Relaxed surfaces of HfSn2O6 (Cmmm)

Miller indices refer to the conventional cell with roughly a = 6.8 Å, b = 20.3 Å, c = 3.2 Å. A slab's termination, or an adsorbate's site, needn't be the most stable one. Unless it was free, the lattice is the bulk crystal's, which may come from another functional.

A (010) slab (4 Hf, 24 O and 8 Sn atoms), relaxed in r2SCAN:
36
Lattice="3.205 0 0 0 6.7742 0 0 0 34.6017" pbc="T T F"
O 0 0 7.408
Sn 1.602 0 8.57
O 1.602 2.13 8.683
O 1.602 4.644 8.683
Sn 0 3.387 8.965
O 0 0 10.052
O 0 3.387 10.95
Hf 0 0 12.09
O 1.602 1.327 12.187
O 1.602 5.447 12.187
Hf 1.602 3.387 12.326
O 0 3.387 13.605
O 0 0 14.247
Sn 1.602 0 15.551
O 1.602 2.075 15.623
O 1.602 4.7 15.623
Sn 0 3.387 15.682
O 0 0 16.877
O 0 3.387 17.724
Sn 0 0 18.919
O 1.602 1.313 18.979
O 1.602 5.462 18.979
Sn 1.602 3.387 19.051
O 0 3.387 20.355
O 0 0 20.997
Hf 1.602 0 22.275
O 1.602 2.06 22.415
O 1.602 4.714 22.415
Hf 0 3.387 22.512
O 0 0 23.651
O 0 3.387 24.55
Sn 0 0 25.637
O 1.602 1.257 25.918
O 1.602 5.517 25.918
Sn 1.602 3.387 26.031
O 0 3.387 27.194

A (100) slab (8 Hf, 48 O and 16 Sn atoms), relaxed in r2SCAN:
72
Lattice="3.205 0 0 0 20.3307 0 0 0 27.7948" pbc="T T F"
O 1.602 0 7.363
O 1.602 6.709 7.434
O 1.602 13.621 7.434
Hf 0 0 8.486
Sn 0 6.789 8.593
Sn 0 13.542 8.593
O 0 2.134 8.685
O 0 4.649 8.749
O 0 8.898 8.674
O 0 11.432 8.674
O 0 15.682 8.749
O 0 18.196 8.685
Sn 1.602 3.407 9.006
Hf 1.602 10.165 8.992
Sn 1.602 16.923 9.006
O 1.602 0 10.017
O 1.602 6.784 10.055
O 1.602 13.547 10.055
O 1.602 10.165 10.932
O 1.602 3.367 10.996
O 1.602 16.963 10.996
Hf 1.602 0 12.002
Sn 1.602 6.757 12.074
Sn 1.602 13.574 12.074
O 0 1.333 12.189
O 0 5.43 12.189
O 0 8.089 12.178
O 0 12.242 12.178
O 0 14.9 12.189
O 0 18.998 12.189
Sn 0 3.383 12.348
Sn 0 16.948 12.348
Hf 0 10.165 12.365
O 1.602 3.386 13.623
O 1.602 10.165 13.594
O 1.602 16.944 13.623
O 1.602 0 14.201
O 1.602 6.779 14.172
O 1.602 13.552 14.172
Hf 0 0 15.43
Sn 0 6.782 15.447
Sn 0 13.548 15.447
O 0 2.076 15.617
O 0 4.735 15.606
O 0 8.832 15.606
O 0 11.498 15.606
O 0 15.596 15.606
O 0 18.254 15.617
Sn 1.602 3.408 15.721
Sn 1.602 16.922 15.721
Hf 1.602 10.165 15.793
O 1.602 6.798 16.799
O 1.602 13.533 16.799
O 1.602 0 16.862
O 1.602 3.381 17.74
O 1.602 16.949 17.74
O 1.602 10.165 17.778
Hf 1.602 0 18.803
Sn 1.602 6.758 18.789
Sn 1.602 13.573 18.789
O 0 5.516 19.046
O 0 14.814 19.046
O 0 1.267 19.121
O 0 8.031 19.11
O 0 12.3 19.11
O 0 19.064 19.121
Sn 0 3.377 19.202
Sn 0 16.954 19.202
Hf 0 10.165 19.309
O 1.602 3.456 20.361
O 1.602 10.165 20.431
O 1.602 16.874 20.361

A (130) slab (6 Hf, 36 O and 12 Sn atoms), relaxed in r2SCAN with the first 24 atoms held:
54
Lattice="3.205 0 0 0 14.3731 0 0 0 28.8517" pbc="T T F"
O 1.602 0.925 11.766
O 1.602 5.719 11.764
O 1.602 10.505 11.77
O 0 3.329 12.291
O 0 8.12 12.291
O 0 12.887 12.315
Hf 1.602 2.389 13.231
Sn 1.602 7.196 13.215
Sn 1.602 11.955 13.247
O 0 6.264 14.147
O 0 1.448 14.171
O 0 11.031 14.171
O 1.602 3.853 14.696
O 1.602 8.646 14.693
O 1.602 13.432 14.698
Hf 0 4.783 15.627
Sn 0 9.575 15.627
Sn 0 14.365 15.627
O 1.602 0.921 16.561
O 1.602 5.714 16.557
O 1.602 10.508 16.555
O 0 3.303 17.106
O 0 8.118 17.082
O 0 12.91 17.082
O 0 3.092 7.379
O 0 7.85 7.418
O 0 12.603 7.431
Sn 1.602 2.499 8.415
Hf 1.602 12.041 8.433
Sn 1.602 7.248 8.453
O 0 1.374 9.299
O 0 6.119 9.295
O 0 10.876 9.3
O 1.602 3.82 9.946
O 1.602 13.405 9.893
O 1.602 8.572 9.973
Hf 0 0.004 10.837
Sn 0 4.796 10.843
Sn 0 9.575 10.833
Sn 1.602 2.369 18.027
Sn 1.602 11.983 17.983
Hf 1.602 7.201 18.052
O 0 1.391 18.921
O 0 6.189 18.933
O 0 11.012 18.911
O 1.602 13.298 19.533
O 1.602 3.706 19.564
O 1.602 8.518 19.596
Sn 0 0.028 20.413
Sn 0 4.823 20.423
Hf 0 9.72 20.434
O 1.602 10.334 21.407
O 1.602 0.602 21.458
O 1.602 5.408 21.468

A (110) slab (4 Hf, 24 O and 8 Sn atoms), relaxed in r2SCAN with the first 16 atoms held:
36
Lattice="3.205 0 0 0 10.7148 0 0 0 28.4534" pbc="T T F"
O 0 4.474 11.785
O 1.602 10.292 12.028
Hf 1.602 3.212 12.205
O 1.602 6.847 12.382
O 0 1.951 12.625
Sn 0 10.712 13.276
O 0 8.759 13.927
O 1.602 3.867 14.17
Sn 1.602 7.519 14.34
O 1.602 0.41 14.527
O 0 6.269 14.757
Hf 0 4.283 15.418
O 0 2.297 16.08
O 1.602 8.156 16.31
Sn 1.602 1.047 16.497
O 1.602 4.699 16.667
O 0 6.555 7.316
O 1.602 1.709 7.776
Sn 1.602 5.507 7.928
O 0 4.155 8.217
Hf 0 2.156 8.814
O 0 0.016 9.488
O 1.602 6.056 9.897
Sn 1.602 9.667 10.137
O 1.602 2.528 10.292
O 0 8.356 10.381
Sn 0 6.399 11.147
O 0 10.566 16.899
Sn 0 8.642 17.657
O 1.602 1.814 18.417
O 0 6.553 18.362
Hf 1.602 5.328 18.528
O 1.602 8.965 18.8
O 0 4.183 19.283
Sn 0 2.166 19.773
O 1.602 2.111 20.962
